Relaxed structures from a DFT study of a Se vacancy near the interface of h-BN on monolayer WSe2

They can include metastable forms and reference structures, such as a clean host or a free molecule. Learned potentials proposed many of the starting structures, and made any amorphous part.

A periodic cell (B84N84Se31W16, charge -2), relaxed in r2SCAN+rVV10:
215
Lattice="13.1978 0 0 0 11.4296 0 0 0 16.7688" pbc="T T T"
Se 11.69 0.295 1.54
Se 0.185 3.192 1.547
Se 1.753 5.918 1.55
Se 10.005 8.846 1.547
Se 0.139 8.86 1.545
Se 8.348 0.279 1.556
Se 1.846 0.43 1.617
Se 5.035 0.364 1.598
Se 6.595 3.098 1.61
Se 10.001 3.144 1.553
Se 4.948 5.86 1.637
Se 8.317 5.967 1.567
Se 11.655 5.997 1.563
Se 6.679 8.831 1.555
Se 3.414 8.859 1.57
W 8.355 2.176 3.227
W 11.682 2.201 3.204
W 9.996 5.049 3.221
W 0.097 5.06 3.249
W 1.766 7.883 3.219
W 5.038 7.873 3.231
W 8.348 7.888 3.21
W 11.669 7.909 3.209
W 6.709 10.744 3.228
W 0.138 10.778 3.206
W 10.023 10.762 3.2
W 1.858 2.409 3.262
W 3.239 4.87 3.284
W 6.7 4.989 3.255
W 3.455 10.765 3.251
W 5.025 2.172 3.373
Se 5.092 0.236 4.944
Se 8.377 0.265 4.874
Se 11.681 0.287 4.854
Se 1.774 0.351 4.859
Se 0.113 3.134 4.903
Se 6.741 3.112 4.938
Se 10.022 3.13 4.872
Se 4.996 5.945 4.875
Se 1.752 6.006 4.923
Se 8.344 5.992 4.891
Se 11.636 6.017 4.893
Se 3.406 8.84 4.888
Se 6.703 8.825 4.879
Se 0.126 8.873 4.869
Se 10.008 8.858 4.862
Se 3.445 3.115 5.069
B 9.082 0.451 8.341
N 10.496 0.724 8.345
B 0.128 1.268 8.35
B 12.382 6.166 8.349
B 10.026 6.982 8.337
N 11.44 7.256 8.347
N 9.082 8.07 8.344
B 11.912 8.616 8.35
B 9.554 9.431 8.335
N 10.969 9.704 8.34
B 11.44 11.065 8.334
N 12.855 11.336 8.347
B 2.484 0.451 8.364
N 3.897 0.724 8.386
B 6.726 1.268 8.363
N 1.541 1.541 8.377
N 8.14 1.541 8.358
B 4.368 2.084 8.405
B 10.968 2.084 8.357
N 5.782 2.356 8.389
N 12.382 2.355 8.359
B 2.014 2.901 8.398
B 8.612 2.901 8.365
N 10.026 3.173 8.386
B 6.255 3.717 8.374
B 12.855 3.716 8.356
N 1.071 3.989 8.382
N 7.669 3.99 8.372
B 3.898 4.532 8.402
B 10.497 4.532 8.359
N 5.312 4.804 8.388
N 11.911 4.804 8.358
B 1.542 5.35 8.369
B 8.14 5.35 8.352
N 2.956 5.621 8.383
N 9.555 5.621 8.352
B 5.782 6.165 8.359
N 0.598 6.438 8.368
N 7.196 6.438 8.36
B 3.427 6.982 8.359
N 4.84 7.255 8.365
B 1.069 7.799 8.365
B 7.667 7.799 8.357
N 2.483 8.07 8.363
B 5.312 8.616 8.366
N 0.127 8.887 8.382
N 6.726 8.887 8.389
B 2.956 9.431 8.353
N 4.37 9.704 8.365
B 0.6 10.248 8.357
B 7.197 10.247 8.365
N 2.013 10.519 8.363
N 8.612 10.519 8.351
B 4.841 11.065 8.364
N 6.256 11.336 8.373
N 3.427 3.173 8.453
N 2.48 0.455 11.646
N 9.079 0.455 11.621
B 10.493 0.727 11.62
N 0.123 1.271 11.633
N 6.722 1.271 11.641
B 1.537 1.543 11.646
B 8.136 1.543 11.631
N 10.964 2.087 11.622
B 12.378 2.36 11.63
N 8.607 2.904 11.629
B 10.021 3.176 11.624
N 6.25 3.72 11.649
N 12.849 3.72 11.633
B 1.066 3.992 11.645
B 7.664 3.992 11.636
N 10.493 4.537 11.622
B 11.907 4.809 11.626
N 1.537 5.353 11.643
N 8.136 5.353 11.629
B 2.951 5.625 11.65
B 9.55 5.625 11.622
N 5.779 6.169 11.643
N 12.378 6.169 11.623
B 0.594 6.441 11.631
B 7.193 6.441 11.632
N 3.422 6.986 11.643
N 10.021 6.986 11.617
B 4.836 7.258 11.641
B 11.435 7.258 11.617
N 1.066 7.802 11.628
N 7.664 7.802 11.625
B 2.48 8.074 11.635
B 9.078 8.074 11.618
N 5.308 8.618 11.635
N 11.906 8.618 11.615
B 0.123 8.891 11.622
B 6.722 8.891 11.63
N 2.951 9.435 11.636
N 9.55 9.435 11.615
B 4.365 9.707 11.639
B 10.964 9.707 11.614
N 0.594 10.252 11.626
N 7.193 10.251 11.628
B 2.008 10.524 11.636
B 8.607 10.524 11.621
N 4.836 11.068 11.644
N 11.435 11.068 11.617
B 6.25 11.34 11.639
B 12.85 11.34 11.625
B 3.894 0.727 11.652
N 4.365 2.087 11.66
B 5.779 2.36 11.652
N 2.008 2.904 11.655
B 3.422 3.176 11.659
N 3.894 4.537 11.659
B 5.308 4.809 11.652
N 10.022 3.173 14.848
N 0.124 8.888 14.843
B 2.479 0.451 14.936
B 9.079 0.452 14.892
N 3.893 0.723 14.935
N 10.492 0.724 14.878
B 0.124 1.268 14.911
B 6.722 1.268 14.922
N 1.537 1.541 14.925
N 8.136 1.541 14.895
B 10.964 2.085 14.878
N 5.779 2.355 14.931
N 12.378 2.356 14.894
B 2.009 2.901 14.948
B 8.608 2.901 14.889
B 6.251 3.716 14.936
B 12.851 3.717 14.908
N 1.067 3.99 14.917
N 7.666 3.99 14.906
B 10.494 4.533 14.877
N 5.309 4.804 14.933
N 11.908 4.805 14.881
B 1.538 5.351 14.923
B 8.137 5.35 14.906
N 2.953 5.622 14.927
N 9.552 5.622 14.886
B 5.779 6.166 14.925
B 12.379 6.166 14.891
N 0.594 6.439 14.887
N 7.193 6.439 14.896
B 3.423 6.982 14.925
B 10.022 6.983 14.89
N 4.837 7.256 14.915
N 11.436 7.256 14.878
B 1.065 7.799 14.883
B 7.664 7.799 14.881
N 2.479 8.07 14.9
N 9.078 8.07 14.878
B 5.309 8.616 14.898
B 11.908 8.616 14.87
N 6.722 8.888 14.854
B 2.952 9.431 14.914
B 9.551 9.431 14.885
N 4.366 9.704 14.906
N 10.965 9.705 14.874
B 0.596 10.248 14.884
B 7.194 10.247 14.885
N 2.009 10.519 14.906
N 8.608 10.52 14.879
B 4.837 11.065 14.927
B 11.436 11.065 14.887
N 6.252 11.336 14.908
N 12.851 11.337 14.885
B 4.365 2.083 14.957
N 3.423 3.173 14.968
B 3.895 4.533 14.955

A periodic cell (B84N84Se31W16, charge -1, net moment 1 μB), relaxed in r2SCAN+rVV10:
215
Lattice="13.1978 0 0 0 11.4296 0 0 0 16.7688" pbc="T T T"
Se 8.392 0.318 1.549
Se 11.728 0.325 1.54
Se 10.056 3.175 1.549
Se 10.056 8.878 1.546
Se 1.884 0.42 1.59
Se 5.063 0.377 1.581
Se 6.636 3.145 1.609
Se 0.272 3.191 1.583
Se 5.015 5.938 1.619
Se 1.84 5.958 1.581
Se 8.371 6.006 1.566
Se 11.725 6.022 1.566
Se 0.187 8.892 1.553
Se 3.457 8.898 1.577
Se 6.729 8.875 1.559
W 8.398 2.216 3.218
W 11.73 2.225 3.206
W 6.724 5.054 3.247
W 10.054 5.077 3.215
W 1.816 7.923 3.231
W 5.09 7.92 3.236
W 8.399 7.927 3.211
W 11.717 7.941 3.211
W 0.181 10.815 3.209
W 6.747 10.793 3.221
W 10.063 10.794 3.199
W 5.015 2.199 3.328
W 1.958 2.324 3.271
W 3.381 4.984 3.325
W 0.178 5.083 3.25
W 3.474 10.81 3.253
Se 5.127 0.295 4.937
Se 8.415 0.311 4.869
Se 11.716 0.32 4.859
Se 1.811 0.364 4.887
Se 0.189 3.153 4.889
Se 6.756 3.152 4.912
Se 10.066 3.166 4.869
Se 1.803 6.045 4.939
Se 5.083 6.019 4.914
Se 8.398 6.023 4.881
Se 11.697 6.04 4.885
Se 0.165 8.909 4.874
Se 3.454 8.885 4.898
Se 6.756 8.879 4.879
Se 10.056 8.89 4.865
Se 3.484 3.176 5.057
B 9.066 0.442 8.339
N 10.48 0.714 8.34
N 9.539 5.612 8.346
B 12.366 6.156 8.349
B 10.009 6.973 8.335
N 11.423 7.246 8.344
N 9.066 8.061 8.338
B 9.538 9.422 8.335
N 10.953 9.695 8.339
N 8.595 10.51 8.345
B 11.424 11.056 8.336
N 12.838 11.327 8.346
B 2.467 0.442 8.369
N 3.881 0.714 8.384
B 0.111 1.258 8.35
B 6.709 1.258 8.36
N 1.525 1.531 8.375
N 8.123 1.531 8.352
B 4.352 2.075 8.403
B 10.951 2.075 8.353
N 5.766 2.346 8.381
N 12.365 2.346 8.351
B 1.997 2.892 8.4
B 8.595 2.892 8.362
N 3.41 3.163 8.447
N 10.009 3.163 8.378
B 6.238 3.707 8.373
B 12.838 3.707 8.356
N 1.054 3.98 8.381
N 7.653 3.98 8.366
B 3.882 4.523 8.406
B 10.481 4.523 8.356
N 5.296 4.795 8.386
N 11.895 4.795 8.352
B 1.525 5.34 8.374
B 8.124 5.34 8.351
N 2.94 5.612 8.385
B 5.766 6.156 8.364
N 0.581 6.429 8.366
N 7.18 6.429 8.356
B 3.41 6.973 8.366
N 4.824 7.246 8.369
B 1.053 7.79 8.368
B 7.651 7.789 8.357
N 2.467 8.061 8.363
B 5.296 8.606 8.372
B 11.895 8.606 8.352
N 0.111 8.878 8.382
N 6.71 8.878 8.387
B 2.939 9.422 8.359
N 4.354 9.695 8.368
B 0.583 10.238 8.36
B 7.181 10.238 8.364
N 1.996 10.51 8.363
B 4.824 11.056 8.368
N 6.239 11.327 8.368
N 2.465 0.445 11.646
N 9.064 0.445 11.619
B 10.478 0.717 11.618
N 0.109 1.261 11.633
N 6.707 1.261 11.638
B 1.523 1.533 11.646
B 8.121 1.533 11.628
N 10.95 2.077 11.621
B 5.765 2.349 11.649
B 12.364 2.349 11.629
N 8.593 2.894 11.627
B 10.007 3.166 11.623
N 6.236 3.71 11.647
N 12.835 3.71 11.634
B 1.051 3.982 11.646
B 7.65 3.982 11.634
N 10.478 4.527 11.622
B 11.892 4.799 11.627
N 1.523 5.343 11.645
N 8.121 5.343 11.628
B 9.536 5.615 11.622
N 5.765 6.159 11.643
N 12.364 6.159 11.625
B 0.58 6.431 11.633
B 7.179 6.431 11.632
N 3.408 6.976 11.645
N 10.007 6.976 11.617
B 4.822 7.248 11.641
B 11.421 7.248 11.618
N 1.051 7.792 11.631
N 7.65 7.792 11.624
B 2.465 8.064 11.637
B 9.064 8.064 11.618
N 5.293 8.608 11.636
N 11.892 8.608 11.616
B 0.109 8.881 11.624
B 6.707 8.881 11.629
N 2.937 9.425 11.637
N 9.536 9.425 11.614
B 4.351 9.697 11.639
B 10.95 9.697 11.614
N 0.58 10.241 11.627
N 7.179 10.241 11.626
B 1.994 10.514 11.637
B 8.593 10.513 11.62
N 4.822 11.058 11.643
N 11.421 11.058 11.616
B 6.236 11.33 11.636
B 12.835 11.33 11.625
B 3.879 0.717 11.65
N 4.351 2.077 11.658
N 1.994 2.894 11.655
B 3.408 3.166 11.658
N 3.879 4.527 11.659
B 5.293 4.799 11.651
B 2.937 5.615 11.651
B 2.468 0.441 14.928
B 9.067 0.441 14.888
N 3.881 0.713 14.93
N 10.48 0.713 14.881
B 0.112 1.257 14.911
B 6.71 1.257 14.915
N 1.525 1.53 14.925
N 8.124 1.53 14.893
B 10.952 2.074 14.88
N 5.767 2.345 14.931
N 12.366 2.346 14.903
B 1.997 2.891 14.945
B 8.597 2.891 14.886
N 10.01 3.162 14.851
B 6.239 3.706 14.932
B 12.839 3.707 14.91
N 1.055 3.98 14.922
N 7.654 3.979 14.906
B 10.482 4.522 14.879
N 5.297 4.794 14.935
N 11.896 4.794 14.891
B 1.526 5.34 14.925
B 8.125 5.34 14.903
N 2.941 5.612 14.931
N 9.54 5.611 14.889
B 5.768 6.155 14.922
B 12.367 6.156 14.897
N 0.582 6.428 14.901
N 7.181 6.428 14.899
B 3.411 6.972 14.924
B 10.01 6.972 14.892
N 4.825 7.245 14.916
N 11.424 7.245 14.884
B 1.054 7.789 14.89
B 7.652 7.789 14.881
N 2.467 8.06 14.907
N 9.067 8.06 14.884
B 5.297 8.605 14.894
B 11.896 8.605 14.872
N 0.112 8.877 14.851
N 6.71 8.877 14.857
B 2.94 9.421 14.911
B 9.539 9.421 14.883
N 4.354 9.694 14.903
N 10.953 9.694 14.875
B 0.583 10.237 14.883
B 7.182 10.237 14.882
N 1.997 10.509 14.905
N 8.596 10.509 14.88
B 4.825 11.054 14.918
B 11.424 11.055 14.885
N 6.24 11.326 14.905
N 12.839 11.326 14.888
B 4.353 2.073 14.95
N 3.411 3.162 14.966
B 3.883 4.523 14.952

A periodic cell (B84N84Se31W16, charge -1, net moment 1 μB), relaxed in r2SCAN+rVV10:
215
Lattice="13.1978 0 0 0 11.4296 0 0 0 16.7688" pbc="T T T"
Se 8.364 0.257 1.546
Se 11.699 0.263 1.536
Se 10.027 3.113 1.547
Se 0.158 8.83 1.546
Se 10.027 8.818 1.542
Se 5.04 0.323 1.582
Se 1.85 0.369 1.589
Se 0.234 3.136 1.572
Se 6.616 3.086 1.601
Se 1.806 5.892 1.572
Se 4.985 5.871 1.613
Se 8.343 5.945 1.563
Se 11.693 5.962 1.561
Se 3.429 8.839 1.568
Se 6.701 8.813 1.552
W 8.369 2.155 3.216
W 11.703 2.164 3.203
W 0.145 5.021 3.246
W 6.698 4.99 3.243
W 10.025 5.016 3.213
W 1.789 7.86 3.221
W 5.06 7.859 3.228
W 8.369 7.866 3.207
W 11.689 7.88 3.207
W 6.719 10.73 3.218
W 10.034 10.734 3.196
W 0.151 10.753 3.204
W 3.445 10.753 3.245
W 5.01 2.148 3.331
W 1.911 2.284 3.269
W 3.344 4.901 3.307
Se 5.097 0.23 4.932
Se 8.386 0.249 4.867
Se 1.782 0.305 4.878
Se 11.689 0.257 4.855
Se 0.155 3.095 4.89
Se 6.738 3.095 4.917
Se 10.039 3.104 4.866
Se 1.781 5.979 4.926
Se 5.045 5.952 4.9
Se 8.369 5.964 4.877
Se 11.667 5.981 4.883
Se 0.139 8.845 4.868
Se 3.425 8.825 4.887
Se 6.724 8.814 4.874
Se 10.027 8.83 4.861
Se 3.457 3.106 5.052
B 9.075 0.461 8.336
N 10.489 0.734 8.337
B 0.12 1.278 8.347
N 8.133 1.551 8.347
B 8.133 5.36 8.346
N 9.548 5.631 8.342
B 12.375 6.176 8.344
B 10.018 6.992 8.331
N 11.432 7.265 8.337
N 9.075 8.08 8.335
B 11.904 8.626 8.345
B 9.547 9.441 8.331
N 10.961 9.714 8.333
N 8.604 10.529 8.343
B 11.433 11.075 8.331
N 12.847 11.347 8.342
B 2.476 0.461 8.364
N 3.89 0.734 8.379
B 6.718 1.278 8.357
N 1.534 1.551 8.368
B 4.361 2.095 8.399
B 10.96 2.094 8.351
N 5.775 2.366 8.379
N 12.374 2.366 8.35
B 2.006 2.911 8.394
B 8.604 2.911 8.357
N 3.419 3.183 8.441
N 10.018 3.183 8.375
B 6.247 3.727 8.369
B 12.847 3.726 8.353
N 1.063 3.999 8.374
N 7.662 4 8.36
B 3.891 4.542 8.4
B 10.49 4.543 8.353
N 5.305 4.814 8.382
N 11.904 4.814 8.35
B 1.534 5.36 8.367
N 2.949 5.631 8.378
B 5.775 6.176 8.358
N 0.59 6.448 8.359
N 7.189 6.448 8.351
B 3.419 6.992 8.359
N 4.833 7.265 8.36
B 1.062 7.809 8.362
B 7.66 7.809 8.352
N 2.476 8.08 8.358
B 5.305 8.626 8.364
N 0.12 8.898 8.376
N 6.719 8.898 8.381
B 2.948 9.441 8.354
N 4.362 9.715 8.36
B 0.592 10.258 8.356
B 7.19 10.257 8.36
N 2.006 10.53 8.359
B 4.833 11.075 8.362
N 6.248 11.346 8.364
N 2.473 0.463 11.641
N 9.072 0.463 11.615
B 3.888 0.736 11.645
B 10.486 0.736 11.614
N 0.117 1.28 11.629
N 6.716 1.28 11.634
B 1.531 1.552 11.641
B 8.13 1.552 11.624
N 10.958 2.096 11.617
B 5.773 2.368 11.645
B 12.372 2.368 11.625
N 2.002 2.913 11.65
N 8.601 2.913 11.623
B 10.015 3.185 11.619
N 6.244 3.729 11.642
N 12.843 3.729 11.629
B 1.059 4.001 11.641
B 7.658 4.001 11.63
N 10.486 4.545 11.617
B 5.301 4.818 11.646
B 11.9 4.818 11.622
N 1.531 5.362 11.64
N 8.13 5.362 11.623
B 2.945 5.634 11.645
B 9.544 5.634 11.617
N 5.773 6.178 11.637
N 12.372 6.178 11.62
B 0.588 6.45 11.628
B 7.187 6.45 11.627
N 3.416 6.995 11.639
N 10.015 6.995 11.612
B 4.83 7.267 11.636
B 11.429 7.267 11.613
N 1.06 7.811 11.625
N 7.658 7.811 11.619
B 2.473 8.083 11.632
B 9.072 8.083 11.613
N 5.301 8.627 11.63
N 11.9 8.627 11.611
B 0.117 8.9 11.619
B 6.715 8.9 11.624
N 2.945 9.444 11.632
N 9.544 9.444 11.61
B 4.359 9.716 11.634
B 10.958 9.716 11.61
N 0.588 10.26 11.622
N 7.187 10.26 11.622
B 2.002 10.532 11.632
B 8.601 10.532 11.615
N 4.83 11.077 11.638
N 11.429 11.077 11.612
B 6.244 11.349 11.632
B 12.843 11.349 11.62
N 4.359 2.096 11.653
B 3.416 3.185 11.653
N 3.888 4.545 11.653
N 10.017 3.18 14.847
N 0.119 8.895 14.846
B 2.475 0.459 14.924
B 9.074 0.459 14.884
N 3.889 0.731 14.926
N 10.488 0.731 14.877
B 0.119 1.275 14.906
B 6.718 1.275 14.911
N 1.532 1.548 14.923
N 8.132 1.548 14.891
B 4.361 2.091 14.945
B 10.959 2.092 14.875
N 5.774 2.363 14.924
N 12.373 2.364 14.897
B 2.004 2.909 14.942
B 8.604 2.909 14.883
B 6.247 3.724 14.925
B 12.846 3.725 14.905
N 1.062 3.998 14.919
N 7.661 3.997 14.902
B 3.89 4.541 14.945
B 10.489 4.54 14.874
N 5.304 4.812 14.927
N 11.903 4.812 14.884
B 1.533 5.358 14.921
B 8.132 5.358 14.899
N 2.948 5.63 14.925
N 9.547 5.629 14.884
B 5.775 6.173 14.916
B 12.374 6.174 14.892
N 0.589 6.446 14.895
N 7.188 6.446 14.893
B 3.418 6.99 14.918
B 10.017 6.99 14.886
N 4.832 7.263 14.912
N 11.431 7.263 14.881
B 1.061 7.807 14.883
B 7.659 7.807 14.875
N 2.475 8.078 14.899
N 9.074 8.078 14.877
B 5.304 8.623 14.89
B 11.903 8.624 14.868
N 6.717 8.895 14.852
B 2.947 9.439 14.905
B 9.546 9.439 14.878
N 4.361 9.712 14.9
N 10.96 9.712 14.872
B 0.59 10.255 14.878
B 7.189 10.255 14.877
N 2.004 10.527 14.899
N 8.603 10.527 14.874
B 4.832 11.072 14.914
B 11.431 11.073 14.881
N 6.247 11.344 14.901
N 12.846 11.344 14.883
N 3.418 3.18 14.961

A periodic cell (B84N84Se31W16), relaxed in r2SCAN+rVV10:
215
Lattice="13.1978 0 0 0 11.4296 0 0 0 16.7688" pbc="T T T"
Se 8.35 0.45 1.542
Se 11.68 0.45 1.543
Se 10.013 9.006 1.549
Se 1.821 0.54 1.594
Se 5.012 0.541 1.592
Se 0.221 3.301 1.594
Se 6.603 3.303 1.592
Se 10.012 3.306 1.552
Se 1.824 6.076 1.598
Se 5.005 6.078 1.601
Se 8.336 6.143 1.569
Se 11.692 6.144 1.569
Se 0.141 9.017 1.554
Se 3.413 9.04 1.571
Se 6.687 9.018 1.555
W 8.346 2.349 3.212
W 11.68 2.349 3.213
W 10.015 5.205 3.219
W 1.781 8.056 3.227
W 5.047 8.058 3.228
W 8.352 8.065 3.214
W 11.676 8.065 3.214
W 0.131 10.938 3.215
W 6.702 10.939 3.215
W 10.015 10.924 3.202
W 1.878 2.417 3.302
W 4.952 2.417 3.301
W 3.414 5.081 3.305
W 0.147 5.192 3.251
W 6.684 5.192 3.251
W 3.416 10.955 3.251
Se 8.364 0.445 4.869
Se 11.665 0.444 4.869
Se 1.757 0.475 4.909
Se 5.075 0.475 4.91
Se 0.13 3.279 4.907
Se 6.695 3.279 4.908
Se 10.012 3.295 4.872
Se 1.794 6.154 4.915
Se 5.036 6.155 4.914
Se 8.363 6.161 4.886
Se 11.666 6.162 4.886
Se 0.123 9.026 4.878
Se 3.413 9.022 4.894
Se 6.705 9.026 4.877
Se 10.012 9.019 4.869
Se 3.414 3.304 5.065
B 9.079 0.403 8.34
N 10.492 0.675 8.34
N 8.136 1.492 8.35
N 11.907 4.756 8.346
B 8.136 5.301 8.348
N 9.551 5.573 8.337
B 12.378 6.117 8.35
B 10.022 6.934 8.335
N 11.436 7.207 8.345
N 9.078 8.022 8.332
B 9.551 9.383 8.333
N 10.965 9.656 8.338
N 8.608 10.471 8.335
B 11.436 11.016 8.338
N 12.851 11.288 8.342
B 2.48 0.403 8.372
N 3.893 0.675 8.379
B 0.123 1.219 8.354
B 6.722 1.219 8.354
N 1.537 1.492 8.379
B 4.365 2.036 8.4
B 10.964 2.035 8.355
N 5.779 2.307 8.37
N 12.378 2.307 8.35
B 2.009 2.852 8.404
B 8.608 2.852 8.361
N 3.423 3.124 8.439
N 10.022 3.124 8.373
B 6.251 3.668 8.368
B 12.85 3.668 8.358
N 1.067 3.941 8.38
N 7.665 3.941 8.357
B 3.894 4.484 8.401
B 10.493 4.484 8.352
N 5.308 4.756 8.376
B 1.537 5.301 8.373
N 2.952 5.573 8.376
B 5.779 6.117 8.366
N 0.594 6.389 8.36
N 7.193 6.389 8.352
B 3.423 6.934 8.365
N 4.837 7.207 8.368
B 1.065 7.75 8.365
B 7.664 7.75 8.354
N 2.48 8.022 8.355
B 5.309 8.567 8.371
B 11.908 8.567 8.354
N 0.123 8.838 8.376
N 6.722 8.838 8.377
B 2.952 9.383 8.357
N 4.366 9.656 8.362
B 0.595 10.198 8.358
B 7.194 10.198 8.354
N 2.009 10.471 8.355
B 4.837 11.016 8.363
N 6.251 11.288 8.352
N 2.478 0.407 11.646
N 9.077 0.407 11.619
B 3.892 0.679 11.649
B 10.491 0.679 11.619
N 0.121 1.224 11.635
N 6.72 1.224 11.636
B 1.535 1.496 11.647
B 8.134 1.496 11.627
N 10.962 2.04 11.622
B 5.777 2.312 11.647
B 12.376 2.312 11.631
N 8.605 2.857 11.626
B 10.019 3.129 11.623
N 6.249 3.673 11.645
N 12.847 3.673 11.636
B 1.064 3.945 11.647
B 7.663 3.945 11.633
N 10.491 4.489 11.622
B 5.306 4.762 11.649
B 11.905 4.762 11.628
N 1.535 5.306 11.646
N 8.134 5.306 11.627
B 9.548 5.578 11.622
N 5.777 6.122 11.641
N 12.376 6.122 11.627
B 0.592 6.394 11.635
B 7.191 6.394 11.63
N 3.42 6.939 11.644
N 10.019 6.939 11.617
B 4.835 7.211 11.64
B 11.433 7.211 11.62
N 1.064 7.755 11.632
N 7.663 7.755 11.623
B 2.478 8.027 11.638
B 9.076 8.027 11.617
N 5.306 8.571 11.634
N 11.905 8.571 11.618
B 0.121 8.844 11.625
B 6.72 8.844 11.627
N 2.949 9.388 11.637
N 9.548 9.388 11.614
B 4.363 9.66 11.638
B 10.962 9.66 11.616
N 0.592 10.204 11.628
N 7.191 10.204 11.625
B 2.006 10.476 11.637
B 8.605 10.476 11.619
N 4.835 11.021 11.641
N 11.433 11.021 11.618
B 6.248 11.293 11.634
B 12.848 11.293 11.627
N 4.363 2.04 11.656
N 2.006 2.857 11.655
B 3.42 3.129 11.657
N 3.892 4.489 11.658
B 2.949 5.578 11.651
B 2.479 0.407 14.926
B 9.078 0.406 14.886
N 3.893 0.678 14.932
N 10.492 0.679 14.884
B 0.123 1.223 14.913
B 6.722 1.223 14.915
N 1.537 1.496 14.926
N 8.136 1.496 14.89
B 4.365 2.039 14.949
B 10.963 2.039 14.882
N 5.779 2.311 14.936
N 12.378 2.311 14.911
B 2.009 2.856 14.944
B 8.608 2.856 14.882
N 10.022 3.127 14.858
B 6.251 3.672 14.93
B 12.85 3.672 14.914
N 1.066 3.945 14.928
N 7.666 3.945 14.906
B 10.493 4.487 14.885
N 5.309 4.76 14.939
N 11.907 4.76 14.902
B 1.537 5.305 14.929
B 8.136 5.305 14.902
N 2.952 5.577 14.94
N 9.551 5.577 14.898
B 5.779 6.121 14.918
B 12.378 6.121 14.901
N 0.594 6.394 14.911
N 7.193 6.393 14.899
B 3.423 6.938 14.925
B 10.022 6.938 14.894
N 4.837 7.211 14.915
N 11.435 7.211 14.888
B 1.065 7.754 14.895
B 7.664 7.754 14.882
N 2.479 8.026 14.916
N 9.078 8.026 14.89
B 5.309 8.571 14.891
B 11.908 8.571 14.873
N 0.123 8.842 14.861
N 6.722 8.842 14.862
B 2.951 9.387 14.912
B 9.55 9.387 14.886
N 4.366 9.659 14.905
N 10.965 9.66 14.879
B 0.595 10.202 14.89
B 7.193 10.202 14.887
N 2.008 10.475 14.914
N 8.608 10.475 14.888
B 4.837 11.02 14.917
B 11.436 11.02 14.887
N 6.251 11.291 14.915
N 12.85 11.291 14.898
N 3.423 3.128 14.969
B 3.894 4.488 14.954
